Relaxed structures: Ni4Au2Sn7

Films of Ni4Au2Sn7 were cut with (001) or (100) faces. Each has the bulk's composition, and bare surfaces. Indices refer to the conventional cell of the ordered crystal (C2/m). The in-plane lattice was held at the bulk's, and all atoms relaxed.

The (001) surface of Ni4Au2Sn7 (C2/m), 8.2 Å film, relaxed in r2SCAN:
13
Lattice="4.1906 0 0 -2.0953 7.2453 0 0 0 20.0078" pbc="T T F"
Sn 2.095 4.706 6.533
Sn 0 2.542 6.944
Ni 2.095 7.231 7.033
Sn 2.095 0.483 8.325
Ni 2.095 3.112 8.635
Au 2.095 5.764 9.186
Sn 0 3.7 10.004
Au 2.095 1.637 10.821
Ni 2.095 4.289 11.373
Sn 2.095 6.918 11.683
Ni 2.095 0.17 12.975
Sn 0 4.859 13.064
Sn 2.095 2.695 13.475

The (001) surface of Ni4Au2Sn7 (C2/m), 8.2 Å film, relaxed in PBEsol:
13
Lattice="4.1688 0 0 -2.0844 7.2104 0 0 0 20.0078" pbc="T T F"
Sn 2.084 4.679 6.546
Sn 0 2.503 6.967
Ni 2.084 7.179 7.043
Sn 2.084 0.436 8.36
Ni 2.084 3.077 8.628
Au 2.084 5.714 9.19
Sn 0 3.683 10.004
Au 2.084 1.651 10.817
Ni 2.084 4.288 11.38
Sn 2.084 6.929 11.647
Ni 2.084 0.186 12.965
Sn 0 4.862 13.041
Sn 2.084 2.686 13.462
